Relaxed structures from a DFT study of N on O's site in amorphous Ga-Zn oxide (Ga:Zn = 1:1)

They can include metastable forms and reference structures, such as a clean host or a free molecule. Learned potentials proposed many of the starting structures, and made any amorphous part.

A periodic cell (Ga36NO89Zn36, charge +1), relaxed in r2SCAN:
162
Lattice="12.6926 0 0 0 12.6926 0 0 0 12.6926" pbc="T T T"
Ga 10.457 6.234 0.035
O 4.192 9.304 0.019
Zn 10.813 3.162 0.095
O 10.962 8.023 0.14
O 7.486 0.178 0.239
Ga 7.369 6.658 0.348
O 5.669 2.848 0.436
O 1.961 3.55 0.413
O 11.723 4.967 0.45
O 4.371 12.516 0.453
Ga 8.934 1.164 0.708
Ga 1.18 1.929 0.723
O 8.83 3.001 0.653
Ga 2.437 9.233 0.767
Zn 7.137 10.959 0.833
O 8.93 5.881 0.964
O 9.116 10.509 1.083
O 12.132 2.321 1.296
O 2.134 11.018 1.313
O 11.843 11.771 1.433
O 4.026 5.426 1.537
Ga 5.091 8.727 1.491
O 6.096 7.212 1.555
O 0.589 8.916 1.645
Ga 3.277 12.369 1.904
O 2.09 1.098 2.123
Zn 2.813 4.106 2.107
Ga 0.522 10.733 2.138
O 3.372 8.392 2.243
O 6.046 10.122 2.218
Ga 10.115 11.58 2.176
O 9.667 0.661 2.291
Ga 5.843 2.921 2.322
Zn 12.169 4.252 2.299
Zn 8.73 4.431 2.346
O 6.717 4.526 2.386
Ga 5.41 5.852 2.64
Ga 12.506 7.888 2.946
Zn 11.118 1.811 2.96
O 10.455 3.629 3.116
O 4.209 3.095 3.165
O 1.254 3.871 3.223
O 12.36 6.014 3.262
O 10.765 8.201 3.333
O 6.701 1.817 3.632
O 4.047 12.05 3.585
Zn 1.644 1.993 3.813
Ga 2.744 7.945 3.9
O 0.692 10.912 3.926
O 7.592 11.646 3.927
O 7.872 8.582 4.039
Ga 6.74 9.958 3.958
O 10.35 11.312 3.992
Zn 5.881 12.59 4.026
O 8.808 5.46 4.08
Zn 10.436 6.459 4.051
O 5.541 6.673 4.237
O 12.514 1.339 4.296
Ga 1.161 5.408 4.33
O 2.855 6.154 4.321
O 0.93 7.988 4.377
Zn 9.661 9.239 4.382
Zn 7.433 6.762 4.627
Zn 12.104 12.069 4.613
N 5.93 1.651 4.96
Ga 4.392 2.8 4.979
Zn 9.96 4.1 4.985
O 3.058 9.271 5.112
Ga 3.764 10.939 5.09
Ga 8.932 11.792 5.188
Zn 1.102 9.676 5.414
O 5.604 10.575 5.37
O 2.723 2.13 5.498
Zn 4.341 6.249 5.678
O 0.741 4.635 5.904
O 4.493 4.322 6.048
O 10.586 5.908 6.014
O 9.18 10.135 6.004
Ga 12.194 1.731 6.122
O 10.701 2.747 6.055
O 2.673 11.62 6.439
O 11.831 12.591 6.444
O 8.6 0.329 6.5
O 7.657 6.66 6.55
Ga 6.806 1.464 6.677
Zn 2.358 0.808 6.934
Zn 1.969 3.583 6.879
O 12.58 9.683 6.903
Zn 12.207 5.629 6.973
Ga 9.287 6.364 7.227
O 4.663 7.258 7.289
Zn 6.077 10.655 7.302
Zn 9.664 1.847 7.364
O 0.764 2.045 7.437
O 7.938 2.75 7.396
Ga 9.313 9.598 7.738
Ga 12.154 11.334 7.728
O 6.311 12.624 7.743
O 5.288 2.235 7.755
Ga 4.748 3.992 7.837
Zn 6.451 6.99 7.938
O 0.683 6.78 8.008
O 9.794 7.891 8.181
Ga 0.521 8.548 8.238
Zn 8.33 12.115 8.329
O 4.552 10.213 8.368
O 7.68 10.216 8.422
O 10.456 10.944 8.432
Ga 2.819 11.09 8.369
O 3.033 3.972 8.457
Ga 3.939 8.445 8.483
O 2.241 9.201 8.502
O 3.251 0.293 8.628
O 11.76 4.63 8.648
O 8.985 5.107 8.63
Ga 7.61 3.842 8.831
O 6.057 4.879 8.796
Ga 5.016 0.764 8.854
O 10.771 1.56 8.895
O 0.894 11.52 8.896
Zn 12.366 2.731 9.104
Zn 0.602 5.59 9.504
O 7.071 7.543 9.696
Ga 10.363 4.744 9.83
O 12.494 9.03 9.89
Zn 9.033 7.522 10.011
O 8.568 0.167 10.068
O 4.208 7.606 10.095
Zn 10.912 10.311 10.207
Ga 2.816 3.651 10.309
O 0.96 3.756 10.317
Ga 9.67 1.701 10.384
O 8.061 2.943 10.386
Zn 5.547 6.205 10.373
Zn 7.18 9.363 10.426
Zn 2.273 0.451 10.603
O 5.629 0.651 10.563
Ga 1.092 10.383 10.587
O 2.779 11.25 10.633
O 9.35 9.421 10.777
O 3.339 2.021 10.897
O 10.693 3.281 10.879
O 10.163 6.22 10.895
Zn 2.685 7.121 11.033
O 3.733 5.076 11.056
Ga 7.136 12.501 11.135
O 0.914 6.404 11.268
O 12.2 11.09 11.402
O 6.472 10.793 11.53
Zn 12.561 8.051 11.702
O 1.642 8.924 11.804
Zn 4.392 11.003 11.791
O 6.527 5.394 11.946
O 0.815 0.809 11.991
O 10.336 0.869 12.094
Zn 7.392 3.598 12.123
Zn 4.704 1.451 12.162
Zn 0.737 4.671 12.155
O 7.795 8.298 12.421
Ga 11.943 12.597 12.376
Zn 4.709 4.627 12.639
Ga 9.437 9.093 12.615

A periodic cell (Ga36NO89Zn36, charge +1), relaxed in HSE06:
162
Lattice="12.6926 0 0 0 12.6926 0 0 0 12.6926" pbc="T T T"
Ga 10.457 6.234 0.032
O 4.151 9.284 0.019
Zn 10.82 3.175 0.084
O 10.954 8.022 0.137
O 7.5 0.167 0.231
Ga 7.369 6.66 0.344
O 1.954 3.558 0.423
O 11.738 4.982 0.434
O 5.693 2.82 0.459
O 4.354 12.509 0.457
O 8.844 3.001 0.643
Ga 8.934 1.171 0.695
Ga 1.175 1.94 0.721
Ga 2.412 9.253 0.809
Zn 7.139 10.947 0.828
O 8.935 5.897 0.963
O 9.117 10.502 1.088
O 12.132 2.331 1.292
O 2.124 11.028 1.351
O 11.83 11.768 1.423
O 4.044 5.4 1.545
O 6.084 7.208 1.541
Ga 5.072 8.713 1.483
O 0.581 8.931 1.666
Ga 3.271 12.383 1.913
O 2.091 1.113 2.118
Zn 2.828 4.082 2.112
O 3.361 8.389 2.249
O 6.029 10.105 2.204
Ga 0.504 10.748 2.151
Ga 10.105 11.592 2.167
O 9.668 0.669 2.274
Ga 5.86 2.918 2.336
Zn 12.181 4.266 2.286
O 6.728 4.521 2.392
Zn 8.738 4.456 2.353
Ga 5.425 5.845 2.634
Zn 11.112 1.831 2.95
Ga 12.506 7.893 2.959
O 10.467 3.651 3.114
O 4.224 3.074 3.168
O 1.26 3.873 3.227
O 12.38 6.022 3.262
O 10.775 8.196 3.36
O 4.038 12.053 3.59
O 6.708 1.84 3.67
Zn 1.631 1.991 3.816
Ga 2.74 7.945 3.907
Ga 6.718 9.959 3.943
O 0.654 10.917 3.934
O 7.573 11.641 3.927
O 7.851 8.592 4.04
O 10.321 11.323 3.98
O 8.821 5.469 4.092
Zn 10.46 6.453 4.073
Zn 5.867 12.588 4.064
O 5.55 6.651 4.231
O 12.502 1.337 4.298
Ga 1.17 5.404 4.328
O 2.852 6.162 4.326
O 0.933 7.994 4.379
Zn 9.636 9.249 4.354
Zn 7.435 6.766 4.64
Zn 12.067 12.076 4.614
N 5.949 1.657 4.955
Ga 4.396 2.783 4.979
Zn 9.958 4.094 4.987
O 3.055 9.278 5.101
Ga 3.754 10.941 5.09
Ga 8.909 11.784 5.187
Zn 1.098 9.68 5.406
O 5.593 10.585 5.357
O 2.731 2.112 5.496
Zn 4.352 6.226 5.67
O 0.762 4.653 5.909
O 10.704 2.735 6.048
O 4.496 4.3 6.046
O 10.596 5.899 6.029
O 9.186 10.136 5.995
Ga 12.192 1.722 6.124
O 2.669 11.61 6.443
O 8.592 0.321 6.496
O 11.836 12.589 6.45
O 7.671 6.67 6.559
Ga 6.804 1.464 6.679
Zn 2.356 0.798 6.943
Zn 1.978 3.569 6.863
O 12.591 9.683 6.909
Zn 12.223 5.628 6.985
Ga 9.295 6.364 7.228
Zn 9.662 1.84 7.349
O 4.672 7.251 7.277
Zn 6.07 10.653 7.298
O 0.762 2.044 7.429
O 7.938 2.745 7.392
Ga 9.306 9.595 7.724
Ga 12.151 11.327 7.723
O 6.309 12.62 7.738
O 5.301 2.222 7.765
Ga 4.758 3.973 7.831
O 0.685 6.795 8.017
Zn 6.455 6.961 7.951
O 9.787 7.894 8.177
Ga 0.524 8.557 8.242
O 4.542 10.198 8.349
Zn 8.312 12.108 8.331
O 3.047 3.935 8.443
O 7.68 10.211 8.406
O 10.458 10.93 8.421
Ga 2.82 11.079 8.37
Ga 3.941 8.432 8.459
O 2.245 9.192 8.52
O 3.264 0.273 8.624
O 9.003 5.1 8.624
O 11.782 4.646 8.669
Ga 7.624 3.841 8.822
O 6.074 4.872 8.761
Ga 5.021 0.752 8.855
O 10.763 1.578 8.891
O 0.89 11.516 8.887
Zn 12.368 2.749 9.104
Zn 0.648 5.599 9.508
O 7.058 7.527 9.71
Ga 10.374 4.75 9.83
O 12.495 9.045 9.892
Zn 9.022 7.514 10.001
O 8.561 0.169 10.065
O 4.188 7.589 10.071
Zn 10.889 10.315 10.2
Ga 2.847 3.621 10.295
O 0.997 3.775 10.318
Ga 9.665 1.708 10.376
O 8.068 2.945 10.375
Zn 5.487 6.14 10.375
Zn 7.17 9.338 10.449
Zn 2.27 0.437 10.619
O 5.637 0.646 10.56
Ga 1.059 10.42 10.578
O 2.762 11.24 10.633
O 9.345 9.409 10.786
O 3.327 1.991 10.914
O 10.696 3.284 10.87
O 10.159 6.219 10.896
O 3.858 4.965 11.014
Zn 2.636 7.391 11.039
Ga 7.137 12.493 11.135
O 0.957 6.448 11.261
O 12.175 11.117 11.382
O 6.462 10.79 11.529
Zn 12.537 8.054 11.684
O 1.604 8.978 11.837
Zn 4.377 10.996 11.808
O 0.805 0.808 12.006
O 6.548 5.391 11.956
O 10.33 0.875 12.084
Zn 7.405 3.602 12.12
Zn 0.779 4.712 12.147
Zn 4.717 1.444 12.164
O 7.79 8.306 12.438
Ga 11.93 12.609 12.376
Ga 9.432 9.088 12.62
Zn 4.734 4.601 12.653

A periodic cell (Ga36NO89Zn36, net moment 1 μB), relaxed in r2SCAN:
162
Lattice="12.6926 0 0 0 12.6926 0 0 0 12.6926" pbc="T T T"
Zn 10.664 2.743 0.133
O 10.976 7.865 0.13
O 4.271 9.37 0.056
O 5.582 3.029 0.209
O 7.61 12.672 0.313
O 1.972 3.449 0.386
O 11.611 4.765 0.405
Ga 7.348 6.765 0.373
O 4.279 12.587 0.412
O 8.686 2.952 0.675
Ga 2.505 9.208 0.74
Ga 1.179 1.848 0.781
Zn 7.263 10.722 0.767
O 8.873 5.881 0.918
O 9.254 10.433 1.108
Ga 8.177 1.315 1.402
O 12.148 2.264 1.351
O 2.188 10.967 1.363
O 3.995 5.408 1.536
O 11.932 11.751 1.48
O 6.08 7.239 1.603
Ga 5.117 8.778 1.553
O 0.603 8.878 1.608
Ga 3.309 12.358 1.936
Ga 5.755 2.995 2.083
Zn 2.788 4.071 2.082
Ga 10.149 11.677 2.087
O 2.083 1.052 2.197
O 3.391 8.35 2.226
O 6.072 10.178 2.238
Ga 0.572 10.673 2.172
O 9.663 0.726 2.295
Zn 12.119 4.222 2.253
Zn 8.683 4.469 2.33
O 6.667 4.544 2.388
O 6.743 1.544 2.538
Ga 5.37 5.865 2.645
Ga 12.512 7.872 2.924
Zn 11.101 1.823 3.003
O 4.238 3.061 3.143
O 10.4 3.635 3.125
O 1.234 3.872 3.206
O 12.338 6.002 3.201
O 10.789 8.229 3.344
O 4.158 12.09 3.583
Zn 6.005 0.251 3.824
Zn 1.588 1.999 3.835
Ga 2.761 7.929 3.89
O 10.321 11.377 3.942
O 8.767 5.517 4.049
Zn 10.409 6.488 4.009
O 7.889 8.717 3.976
Ga 6.743 10.099 3.992
O 0.695 10.873 3.954
O 7.588 11.773 3.985
O 5.521 6.7 4.234
O 12.48 1.323 4.326
Ga 1.118 5.42 4.311
O 2.84 6.13 4.324
Zn 9.678 9.356 4.305
O 0.945 7.958 4.358
Zn 7.428 6.903 4.543
Zn 12.084 12.036 4.581
Ga 4.375 2.807 4.966
Zn 9.954 4.128 4.987
O 3.08 9.309 5.039
Ga 3.846 10.97 5.07
Ga 8.942 11.863 5.226
N 5.743 1.525 5.296
Zn 1.143 9.658 5.425
O 2.698 2.154 5.49
O 5.63 10.535 5.451
Zn 4.333 6.246 5.669
O 0.661 4.626 5.868
O 4.524 4.316 6.041
O 10.584 5.901 5.953
O 9.266 10.206 6.001
O 10.656 2.725 6.066
Ga 12.125 1.664 6.157
O 2.699 11.612 6.413
O 11.842 12.513 6.429
O 7.704 6.966 6.458
O 8.557 0.342 6.594
Zn 1.891 3.573 6.832
Zn 2.341 0.792 6.907
Ga 6.684 1.499 6.929
O 12.609 9.633 6.909
Zn 12.09 5.443 7.046
Ga 9.304 6.498 7.125
O 4.631 7.303 7.245
Zn 9.604 1.891 7.422
O 0.748 2.015 7.407
O 7.902 2.822 7.377
Zn 6.057 10.734 7.358
Ga 9.369 9.671 7.731
Ga 12.194 11.293 7.742
Zn 6.454 7.106 7.837
Ga 4.653 4.097 7.862
O 6.22 12.686 7.964
O 5.384 2.429 8.146
O 0.539 6.652 8.068
O 9.881 7.963 8.134
Ga 0.494 8.434 8.212
Ga 2.842 11.086 8.34
O 2.926 4.012 8.402
O 4.532 10.185 8.363
O 7.724 10.277 8.421
Zn 8.25 12.177 8.386
O 8.915 5.266 8.456
Ga 3.913 8.429 8.494
O 2.205 9.152 8.521
O 10.542 10.919 8.53
O 3.244 0.286 8.599
Ga 7.487 4.069 8.667
O 11.515 4.499 8.725
O 5.964 5.126 8.665
O 10.891 1.378 8.774
O 0.937 11.482 8.904
Ga 4.899 0.922 9.101
Zn 12.339 2.699 9.085
Zn 0.236 5.551 9.629
O 7.139 7.629 9.627
Ga 9.964 4.451 9.886
Zn 9.116 7.432 9.909
O 12.559 8.892 9.902
O 8.542 0.319 10.075
O 4.17 7.578 10.094
Ga 2.718 3.617 10.24
Zn 11.034 10.159 10.245
O 8.166 3.586 10.291
O 0.877 3.657 10.315
Zn 5.671 6.402 10.336
Ga 10.093 1.283 10.426
Zn 7.304 9.428 10.36
Ga 1.231 10.203 10.527
Zn 2.273 0.375 10.582
O 2.853 11.184 10.602
O 5.687 0.684 10.719
O 3.417 1.978 10.652
O 9.428 9.303 10.79
O 10.666 3.024 10.895
O 10.06 6.037 10.857
O 3.559 5.059 11.015
Zn 2.645 6.91 10.982
Ga 7.205 12.534 11.238
O 0.821 6.288 11.32
O 6.532 10.797 11.466
O 12.384 10.855 11.466
Zn 12.627 7.998 11.802
O 1.752 8.774 11.795
Zn 4.472 11.042 11.792
O 6.456 5.572 11.937
O 10.622 0.614 12.048
O 0.975 0.692 12.048
Zn 7.407 3.754 12.057
Zn 4.624 1.523 12.16
Zn 0.636 4.508 12.162
Ga 12.145 12.394 12.382
Zn 4.641 4.782 12.541
O 7.769 8.459 12.578
Ga 9.522 9.018 12.639
Ga 10.429 6.081 12.661

A periodic cell (Ga36NO89Zn36, net moment 1 μB), relaxed in HSE06:
162
Lattice="12.6926 0 0 0 12.6926 0 0 0 12.6926" pbc="T T T"
Zn 10.662 2.74 0.127
O 10.974 7.861 0.123
O 4.269 9.377 0.066
O 5.582 3.027 0.216
O 7.609 12.674 0.314
O 1.957 3.443 0.398
O 11.612 4.771 0.404
Ga 7.35 6.765 0.377
O 4.263 12.593 0.414
O 8.684 2.946 0.671
Ga 2.506 9.216 0.745
Ga 1.169 1.846 0.791
Zn 7.27 10.72 0.767
O 8.874 5.88 0.91
O 9.261 10.431 1.105
Ga 8.175 1.317 1.4
O 12.142 2.267 1.353
O 2.189 10.962 1.387
O 4.002 5.398 1.541
O 11.928 11.741 1.468
O 6.074 7.238 1.597
Ga 5.113 8.775 1.553
O 0.598 8.879 1.615
Ga 3.303 12.363 1.94
Ga 5.761 3 2.084
Zn 2.792 4.06 2.082
Ga 10.15 11.681 2.077
O 2.081 1.056 2.201
O 3.388 8.342 2.217
O 6.076 10.164 2.238
Ga 0.565 10.67 2.17
O 9.662 0.725 2.282
Zn 12.119 4.23 2.252
Zn 8.686 4.482 2.335
O 6.669 4.545 2.388
O 6.748 1.552 2.534
Ga 5.375 5.864 2.639
Ga 12.509 7.874 2.927
Zn 11.093 1.831 3.002
O 4.249 3.061 3.146
O 10.403 3.644 3.128
O 1.236 3.878 3.211
O 12.349 6.007 3.205
O 10.798 8.227 3.367
O 4.158 12.093 3.58
Zn 6.005 0.26 3.815
Zn 1.575 2.002 3.84
Ga 2.758 7.933 3.879
O 0.659 10.864 3.949
O 10.3 11.389 3.934
Zn 10.427 6.485 4.026
O 7.879 8.724 3.991
Ga 6.732 10.099 3.994
O 7.572 11.769 4
O 8.778 5.523 4.052
O 5.526 6.682 4.23
O 12.47 1.318 4.33
Ga 1.125 5.425 4.309
O 2.838 6.144 4.325
O 0.949 7.955 4.349
Zn 9.666 9.37 4.287
Zn 7.429 6.902 4.547
Zn 12.063 12.037 4.58
Ga 4.368 2.813 4.966
Zn 9.95 4.123 4.989
O 3.074 9.322 5.009
Ga 3.845 10.974 5.066
Ga 8.928 11.859 5.229
N 5.743 1.537 5.299
Zn 1.138 9.651 5.407
O 5.62 10.528 5.449
O 2.701 2.151 5.491
Zn 4.337 6.243 5.666
O 0.683 4.653 5.875
O 4.519 4.311 6.049
O 10.582 5.891 5.964
O 9.28 10.214 5.998
O 10.658 2.709 6.056
Ga 12.124 1.651 6.16
O 2.714 11.611 6.416
O 11.863 12.504 6.435
O 7.709 6.951 6.46
O 8.551 0.339 6.593
Zn 1.894 3.569 6.828
Zn 2.345 0.788 6.912
Ga 6.671 1.507 6.937
O 12.627 9.623 6.911
Zn 12.1 5.455 7.048
Ga 9.304 6.495 7.128
O 4.634 7.309 7.243
Zn 9.595 1.89 7.403
O 0.744 2.017 7.4
O 7.89 2.822 7.38
Zn 6.045 10.739 7.359
Ga 9.374 9.678 7.723
Ga 12.208 11.277 7.736
Zn 6.455 7.099 7.83
Ga 4.655 4.091 7.866
O 6.214 -0.001 7.962
O 0.54 6.66 8.078
O 9.867 7.967 8.127
O 5.379 2.425 8.152
Ga 0.511 8.437 8.219
Ga 2.845 11.081 8.341
O 2.933 4.003 8.404
O 4.53 10.179 8.368
O 7.731 10.283 8.41
Zn 8.229 12.185 8.388
O 8.918 5.262 8.452
Ga 3.918 8.424 8.497
O 2.216 9.147 8.522
O 10.561 10.902 8.522
O 3.249 0.278 8.602
Ga 7.49 4.073 8.665
O 11.511 4.508 8.73
O 5.965 5.118 8.663
O 10.875 1.392 8.771
O 0.945 11.467 8.897
Ga 4.896 0.92 9.104
Zn 12.327 2.709 9.077
Zn 0.238 5.55 9.63
O 7.141 7.635 9.62
Ga 9.961 4.455 9.887
Zn 9.119 7.436 9.906
O 12.574 8.893 9.904
O 8.535 0.322 10.079
O 4.17 7.565 10.088
Ga 2.716 3.612 10.237
Zn 11.041 10.15 10.238
O 8.162 3.597 10.287
O 0.879 3.657 10.311
Zn 5.689 6.412 10.335
Zn 7.321 9.441 10.347
Ga 10.087 1.286 10.42
Ga 1.234 10.203 10.53
Zn 2.276 0.371 10.598
O 2.849 11.183 10.606
O 5.685 0.676 10.717
O 3.413 1.975 10.652
O 9.434 9.301 10.795
O 10.651 3.024 10.891
O 10.049 6.035 10.86
O 3.544 5.046 11.028
Zn 2.653 6.9 10.991
Ga 7.204 12.535 11.243
O 0.822 6.29 11.319
O 6.541 10.799 11.466
O 12.388 10.861 11.455
Zn 12.637 7.997 11.805
O 1.755 8.782 11.806
Zn 4.472 11.045 11.8
O 6.455 5.579 11.941
O 10.632 0.613 12.028
O 0.972 0.689 12.063
Zn 7.41 3.759 12.057
Zn 4.628 1.524 12.156
Zn 0.639 4.51 12.159
Ga 12.144 12.391 12.376
Zn 4.647 4.782 12.541
O 7.782 8.45 12.584
Ga 9.525 9.015 12.641
Ga 10.428 6.08 12.657

A periodic cell (Ga36NO89Zn36, charge -1), relaxed in r2SCAN:
162
Lattice="12.6926 0 0 0 12.6926 0 0 0 12.6926" pbc="T T T"
O 4.29 9.413 0.047
O 10.981 7.867 0.107
Zn 10.647 2.727 0.154
O 5.561 3.026 0.229
O 1.973 3.438 0.408
O 11.613 4.772 0.398
Ga 7.362 6.747 0.365
O 4.245 12.6 0.431
O 7.596 12.67 0.377
O 8.651 2.933 0.68
Ga 2.523 9.222 0.705
Ga 1.166 1.849 0.828
Zn 7.273 10.714 0.781
O 8.888 5.895 0.948
O 9.262 10.432 1.105
O 12.13 2.265 1.381
O 2.17 10.955 1.36
O 11.925 11.726 1.446
Ga 8.149 1.317 1.47
O 3.987 5.423 1.521
Ga 5.131 8.779 1.529
O 6.077 7.231 1.575
O 0.596 8.842 1.566
Ga 3.297 12.335 1.961
Ga 5.764 3.001 2.1
Zn 2.786 4.087 2.101
Ga 0.549 10.635 2.145
Ga 10.152 11.687 2.08
O 2.078 1.037 2.231
Zn 12.104 4.215 2.249
O 3.397 8.332 2.177
O 6.095 10.154 2.237
O 9.67 0.735 2.305
Zn 8.676 4.483 2.338
O 6.668 4.561 2.378
O 6.737 1.564 2.631
Ga 5.365 5.873 2.635
Ga 12.514 7.832 2.888
Zn 11.081 1.845 3.063
O 4.253 3.11 3.148
O 10.37 3.653 3.111
O 1.217 3.865 3.198
O 12.318 5.976 3.2
O 10.809 8.207 3.348
O 4.174 11.989 3.561
Ga 2.787 7.843 3.828
Zn 1.573 2.002 3.867
O 7.937 8.718 3.933
O 0.645 10.797 3.932
O 10.326 11.372 3.929
Zn 5.975 0.316 3.99
Zn 10.417 6.475 4.04
Ga 6.796 10.104 3.978
O 7.574 11.806 4.01
O 8.751 5.531 4.066
O 5.509 6.736 4.214
O 12.474 1.308 4.338
Ga 1.112 5.401 4.322
O 2.867 6.059 4.293
O 0.971 7.887 4.308
Zn 9.719 9.358 4.3
Zn 7.423 6.932 4.543
Zn 12.11 12.033 4.58
Ga 4.399 2.86 4.97
Zn 9.889 4.122 4.993
O 3.101 9.195 5.002
Ga 3.932 10.812 5.006
Ga 8.96 11.858 5.229
Zn 1.169 9.585 5.373
N 5.334 1.325 5.547
O 2.67 2.229 5.471
O 5.695 10.426 5.465
Zn 4.343 6.261 5.676
O 10.561 2.628 5.934
O 0.683 4.652 5.893
O 10.566 5.879 5.982
O 9.29 10.192 5.993
O 4.636 4.348 6.06
Ga 12.098 1.654 6.181
O 2.864 11.546 6.333
Zn 3.569 0.68 6.431
O 11.803 12.496 6.418
O 7.701 7.005 6.456
O 8.53 0.313 6.587
Ga 6.596 1.494 6.9
Zn 1.825 3.423 6.856
O 12.684 9.627 6.891
Zn 12.102 5.44 7.06
O 7.837 2.838 7.248
Ga 9.272 6.466 7.152
O 4.603 7.34 7.25
Zn 9.532 1.906 7.362
Zn 6.076 10.779 7.378
O 0.505 2.188 7.499
Ga 9.393 9.673 7.729
Ga 12.25 11.299 7.712
Zn 6.434 7.105 7.826
Ga 4.634 4.128 7.883
O 6.276 0.027 8.064
O 0.567 6.653 8.079
O 9.866 7.948 8.143
Ga 0.525 8.432 8.216
Ga 2.889 11.196 8.275
O 3.413 0.349 8.418
O 5.511 2.553 8.352
O 2.907 3.992 8.381
O 8.822 5.213 8.44
O 4.547 10.209 8.373
O 7.758 10.297 8.423
Zn 8.259 12.216 8.405
Ga 3.921 8.464 8.527
O 10.605 10.892 8.508
Ga 7.379 3.976 8.638
O 2.209 9.185 8.618
O 5.947 5.186 8.662
O 10.747 1.444 8.772
O 11.444 4.602 8.773
O 0.999 11.518 8.865
Zn 12.23 2.774 9.086
Ga 4.947 0.983 9.184
O 7.126 7.672 9.617
Zn 0.211 5.578 9.654
Ga 9.869 4.466 9.884
Zn 9.094 7.475 9.921
O 12.561 8.889 9.892
O 8.539 0.279 10.136
O 4.179 7.572 10.11
Ga 2.681 3.601 10.205
Zn 11.061 10.17 10.241
O 8.101 3.516 10.26
O 0.845 3.684 10.33
Zn 5.703 6.415 10.333
Zn 7.308 9.476 10.329
Ga 10.035 1.326 10.445
Ga 1.297 10.196 10.442
Zn 2.232 0.389 10.597
O 3.391 1.954 10.626
O 2.889 11.257 10.572
O 5.681 0.698 10.814
O 9.438 9.341 10.79
O 10.607 3.065 10.92
O 9.936 6.037 10.884
O 3.538 5.024 11.006
Zn 2.649 6.88 10.963
O 0.826 6.307 11.345
Ga 7.204 12.543 11.297
O 12.443 10.887 11.408
O 6.542 10.802 11.488
Zn 12.654 8.037 11.812
O 1.781 8.804 11.76
Zn 4.482 11.092 11.785
O 6.462 5.554 11.932
O 10.635 0.639 12.042
Zn 7.379 3.709 12.041
O 0.971 0.715 12.076
Zn 4.56 1.543 12.198
Zn 0.645 4.507 12.171
Ga 12.149 12.395 12.357
Zn 4.631 4.784 12.531
O 7.785 8.439 12.566
Ga 9.526 9.021 12.63
Ga 10.425 6.082 12.657
